Relaxed surfaces of NaLaTa2O7 (P4122)

Miller indices refer to the conventional cell with roughly a = 7.5 Å, c = 10.5 Å. A slab's termination, or an adsorbate's site, needn't be the most stable one. Unless it was free, the lattice is the bulk crystal's, which may come from another functional.

A (100) slab (8 La, 8 Na, 56 O and 16 Ta atoms), relaxed in r2SCAN:
88
Lattice="7.4499 0 0 0 10.5584 0 0 0 31.5103" pbc="T T F"
O 6.938 0.781 7.551
O 4.025 1.074 7.989
La 1.713 10.465 8.322
Ta 5.518 0.044 8.44
O 4.141 9.054 8.638
O 6.947 9.053 8.762
O 1.821 8.356 9.867
O 1.751 1.064 10.003
La 3.826 2.708 10.084
O 5.639 0.664 10.206
O 1.974 4.386 10.153
O 5.532 7.279 10.211
Na 0.053 2.724 10.278
O 5.529 3.746 10.264
Ta 7.317 8.049 10.336
Ta 3.769 8.083 10.263
O 0.436 6.491 11.326
O 3.213 6.65 11.473
O 4.109 9.32 11.58
O 7.008 9.272 11.669
Ta 1.847 5.216 11.751
Na 5.715 5.339 11.847
Na 1.747 0.172 12.136
Ta 5.627 0.173 12.185
O 4.199 1.423 12.463
O 7.022 1.361 12.545
O 0.488 3.986 12.522
O 3.269 3.981 12.506
La 3.698 7.929 13.808
Ta 0.035 2.769 13.907
Ta 3.712 2.768 13.892
O 1.926 6.008 13.852
O 5.544 6.643 13.895
Na 7.439 7.976 13.869
O 1.903 9.295 13.937
O 5.481 9.943 13.898
O 1.875 2.016 13.985
O 5.602 3.338 14.004
O 7.005 1.34 15.305
O 0.461 4.047 15.318
O 3.324 4.025 15.346
O 4.129 1.386 15.369
Ta 1.87 5.43 15.638
La 5.678 5.344 15.746
La 1.772 0.064 15.764
Ta 5.58 0.151 15.872
O 3.321 6.665 16.141
O 0.445 6.62 16.205
O 4.126 9.305 16.164
O 6.989 9.326 16.193
O 5.575 7.296 17.525
O 1.848 8.618 17.506
O 1.906 1.364 17.616
Na 0.011 2.697 17.641
O 5.546 4.016 17.574
O 1.969 4.664 17.613
Ta 3.738 8.048 17.619
Ta 7.415 8.049 17.604
O 5.524 0.729 17.659
La 3.752 2.649 17.702
O 0.428 6.64 18.965
O 3.251 6.702 19.048
O 4.181 9.26 19.004
O 6.962 9.265 18.988
Ta 1.823 5.452 19.326
Na 5.703 5.451 19.374
Na 1.735 0.06 19.663
O 0.442 3.992 19.841
Ta 5.603 10.495 19.759
O 3.34 4.041 19.931
O 4.237 1.371 20.037
O 7.014 1.212 20.184
Ta 0.132 2.77 21.174
Ta 3.681 2.803 21.247
Na 7.397 8.003 21.232
O 1.92 9.025 21.246
O 1.918 2 21.299
O 1.811 5.943 21.304
La 3.624 7.987 21.426
O 5.476 9.665 21.357
O 5.699 6.343 21.507
O 5.629 3.076 21.643
O 0.503 3.774 22.748
O 3.309 3.775 22.872
Ta 1.931 5.324 23.071
La 5.737 5.186 23.188
O 3.425 6.354 23.522
O 0.512 6.06 23.959

A (101) slab (8 La, 8 Na, 56 O and 16 Ta atoms), relaxed in r2SCAN with the first 33 atoms held:
88
Lattice="7.4499 0 0 0 12.9221 0 0 0 27.8443" pbc="T T F"
O 1.858 4.82 11.709
La 1.763 2.184 12.026
Ta 5.586 2.184 12.026
Ta 0 5.435 11.997
Ta 3.725 5.414 12.027
Ta 1.827 8.646 12.026
Na 5.734 8.646 12.026
Ta 3.725 11.877 12.025
Ta 0 11.856 12.055
O 1.858 12.471 12.343
O 6.988 3.509 12.367
O 0.467 9.993 12.405
O 3.24 10.024 12.433
O 4.127 3.495 12.459
O 5.592 5.913 12.48
O 5.503 1.654 13.937
O 0.462 5.733 13.936
O 1.947 8.121 13.929
O 4.21 12.113 13.907
O 6.983 12.15 13.927
O 3.323 5.651 13.98
O 1.896 2.209 14.281
O 5.554 8.631 14.336
Na 0 9.813 14.95
La 3.725 9.786 14.988
Na 1.716 0.037 15.07
Ta 5.622 0.037 15.07
Ta 1.864 6.498 15.07
La 5.687 6.498 15.07
Na 0 3.183 15.189
La 3.725 3.21 15.151
O 5.554 4.365 15.803
O 1.896 10.787 15.858
O 5.487 4.355 7.541
O 0.649 10.617 7.754
O 3.463 10.01 8.098
O 2 6.506 8.289
O 5.556 0.016 8.353
La 3.61 7.596 8.861
La 5.858 10.713 8.862
La 3.805 1.049 8.981
Ta 1.946 10.613 9.024
Na 1.835 4.481 9.102
Na 7.42 0.936 9.225
Na 0.175 7.435 9.153
Ta 5.633 4.342 9.284
O 5.718 8.584 9.533
O 1.92 2.188 9.641
O 5.546 2.588 9.977
O 4.135 5.181 10.03
O 7.15 5.195 9.992
O 1.793 9.04 10.05
O 3.206 11.851 10.026
O 0.492 11.62 10.163
O 3.243 7.254 11.543
O 5.566 11.393 11.516
O 4.126 0.916 11.551
O 6.993 0.9 11.648
O 0.465 7.279 11.64
O 3.43 7.41 16.044
O 4.101 0.904 16.123
O 7.034 0.955 16.131
O 2.04 4.9 16.088
O 0.513 7.309 16.082
O 5.509 11.442 16.114
O 4.128 9.55 17.623
O 3.238 2.935 17.694
O 5.6 7.19 17.752
O 0.445 2.952 17.944
Ta 3.717 7.567 17.894
O 7.098 9.573 17.864
Ta 3.75 1.09 17.955
Ta 7.346 1.151 17.968
O 1.82 0.605 18.101
La 1.791 10.785 18.074
Na 5.814 4.508 18.156
Ta 1.892 4.37 18.419
O 0.479 5.699 18.417
O 3.33 5.807 18.412
Ta 0.031 7.609 18.446
Ta 5.589 10.758 18.398
O 4.048 12.168 18.412
O 1.983 8.271 18.464
O 7.038 12.2 18.49
O 5.535 1.581 18.558
O 5.37 10.313 20.049
O 2.047 3.878 20.07
O 7.099 7.79 20.113
